Relaxed structures: P4/mmm FePt(101) on P-3m1 CaCd2Sb2(0001)

3 cells of FePt(101) on 2 of CaCd2Sb2(0001), with [10-1] along [11-20]; the film is strained by +1.4% and −1.2% in the plane and −0.1% along its normal. The learned potential PET-MAD placed the film on the substrate, for up to three pairs of terminations. DFT then relaxed up to 6 Å on each side of the interface, with the rest of the substrate held and the rest of the film rigid, and the same atoms of each slab alone.

The interface (6 Ca, 12 Cd, 18 Fe, 18 Pt and 12 Sb atoms), relaxed in r2SCAN+rVV10:
66
Lattice="4.6658 0 0 0 8.0813 0 0 0 48" pbc="T T F"
Cd 2.331 1.348 7.359
Cd 4.664 5.389 7.359
Sb 4.663 2.697 7.902
Sb 2.33 6.738 7.902
Ca 0.001 0 9.866
Ca 2.333 4.041 9.866
Sb 2.333 1.347 11.636
Sb 0 5.388 11.636
Cd 0 2.694 12.651
Cd 2.333 6.734 12.651
Cd 2.333 1.347 14.615
Cd 0 5.388 14.615
Sb 0 2.694 15.629
Sb 2.333 6.734 15.629
Ca 0 0 17.422
Ca 2.333 4.041 17.422
Sb 2.333 1.347 19.215
Sb 0 5.388 19.215
Cd 0 2.694 20.23
Cd 2.333 6.734 20.23
Cd 2.333 1.347 22.194
Cd 0 5.388 22.194
Sb 4.661 2.693 23.204
Sb 2.349 6.735 23.201
Ca 0.061 0.007 24.991
Ca 2.304 4.069 24.989
Sb 2.675 1.384 26.985
Sb 4.405 5.441 26.965
Cd 0.388 2.784 27.37
Cd 2.026 6.847 27.498
Pt 4.119 6.857 29.526
Pt 4.054 1.464 29.574
Pt 4.105 4.188 29.586
Fe 1.698 0.193 29.79
Fe 1.756 2.827 29.795
Fe 1.727 5.476 29.826
Fe 0.194 0.139 31.765
Fe 0.202 2.816 31.753
Fe 0.201 5.534 31.788
Pt 2.563 6.877 31.839
Pt 2.557 1.482 31.896
Pt 2.569 4.176 31.879
Fe 3.252 0.128 34.028
Pt 0.885 1.486 34.019
Fe 3.249 2.834 34.038
Pt 0.898 4.181 34.018
Fe 3.258 5.541 34.022
Pt 0.915 6.876 34.016
Fe 1.571 0.141 36.215
Pt 3.904 1.488 36.215
Fe 1.571 2.835 36.215
Pt 3.904 4.182 36.215
Fe 1.571 5.529 36.215
Pt 3.904 6.876 36.215
Fe 4.6 0.141 38.41
Pt 2.267 1.488 38.41
Fe 4.6 2.835 38.41
Pt 2.267 4.182 38.41
Fe 4.6 5.529 38.41
Pt 2.267 6.876 38.41
Fe 2.963 0.141 40.606
Pt 0.63 1.488 40.606
Fe 2.963 2.835 40.606
Pt 0.63 4.182 40.606
Fe 2.963 5.529 40.606
Pt 0.63 6.876 40.606

The strained slab of P4/mmm FePt(101) alone (18 Fe and 18 Pt atoms), relaxed in r2SCAN+rVV10:
36
Lattice="4.6658 0 0 0 8.0813 0 0 0 24" pbc="T T F"
Fe 2.998 0.078 6.423
Fe 2.998 2.772 6.423
Fe 2.998 5.465 6.423
Pt 0.671 1.425 6.663
Pt 0.671 4.119 6.663
Pt 0.671 6.812 6.662
Pt 3.133 1.425 8.636
Pt 3.133 4.119 8.636
Pt 3.133 6.812 8.636
Fe 0.77 0.078 8.84
Fe 0.77 2.772 8.84
Fe 0.77 5.465 8.84
Fe 3.878 0.078 10.893
Pt 1.58 1.425 10.931
Fe 3.878 2.772 10.893
Pt 1.58 4.119 10.931
Fe 3.878 5.465 10.893
Pt 1.58 6.812 10.931
Fe 2.295 0.078 13.098
Pt 4.628 1.425 13.098
Fe 2.295 2.772 13.098
Pt 4.628 4.119 13.098
Fe 2.295 5.465 13.098
Pt 4.628 6.812 13.098
Fe 0.658 0.078 15.294
Pt 2.991 1.425 15.294
Fe 0.658 2.772 15.294
Pt 2.991 4.119 15.294
Fe 0.658 5.465 15.294
Pt 2.991 6.812 15.294
Fe 3.687 0.078 17.489
Pt 1.354 1.425 17.489
Fe 3.687 2.772 17.489
Pt 1.354 4.119 17.489
Fe 3.687 5.465 17.489
Pt 1.354 6.812 17.489
